Crystal record: Ca3RuFe2O9 (P4/mmm)

This crystal was built from Sr3TiFe2O9 (P4/mmm; itself a constructed crystal) by replacing Ti by Ru, then replacing Sr by Ca.

The geometry is from PBEsol (VASP, 520 eV cutoff) under symmetry constraints. Single-point runs followed with the hybrid HSE06 (VASP). Values from the machine-learned potential SevenNet-0 follow a separate relaxation.

Computing times, on virtual CPUs of a shared Intel Xeon server
Method | k-points | One run
PBEsol (VASP) | 9×9×3 | 2.9 min on 16 CPUs
r2SCAN (VASP) | 9×9×3 | 8.6 min on 16 CPUs
HSE06 (VASP) | 5×5×2 | 1.8 h on 16 CPUs
SevenNet-0 | n/a | under 1 s on 1 CPU
One run is the wall time to compute the 15-atom cell from scratch, at fixed geometry with those k-points, plus any analysis of its bands, orbitals and charges, which differs between methods.

A machine-learned potential finds that this structure, once disturbed, distorts and gains at least 26 meV per atom. Bulk Ca3RuFe2O9 was computed with parallel spins. At its relaxed geometry under PBEsol, one antiparallel start ends about 70 meV per magnetic atom higher, and no other order was tried.

Formation energy (eV/atom): PBEsol gives −2.005
Spin moment per atom (μB): PBEsol gives 0.49, HSE06 gives 0.63
Volume per atom (Å³): PBEsol gives 10.83, SevenNet-0 gives 11.74
Bulk modulus (GPa): SevenNet-0 gives 135

It has no band gap in PBEsol, and the states at the Fermi level are mainly Fe d, Ru d and O p. PBEsol+DMFT in the program w2dynamics has no result, as it moved more charge than its fixed density allows.

At 0 K, SevenNet-0 finds it unstable, with imaginary vibration at the zone centre (down to 47i cm⁻¹).

The crystal is tetragonal (P4/mmm). Its primitive cell in fractional coordinates:
a, b, c = 3.749, 3.749, 11.56 Å; α, β, γ = 90°, 90°, 90°
O 0.5 0.5 0
O 0 0.5 0.5
O 0.5 0 0.5
O 0.5 0.5 0.329
O 0.5 0.5 0.671
O 0 0.5 0.1635
O 0 0.5 0.8365
O 0.5 0 0.1635
O 0.5 0 0.8365
Ru 0.5 0.5 0.5
Fe 0.5 0.5 0.1612
Fe 0.5 0.5 0.8388
Ca 0 0 0
Ca 0 0 0.3064
Ca 0 0 0.6936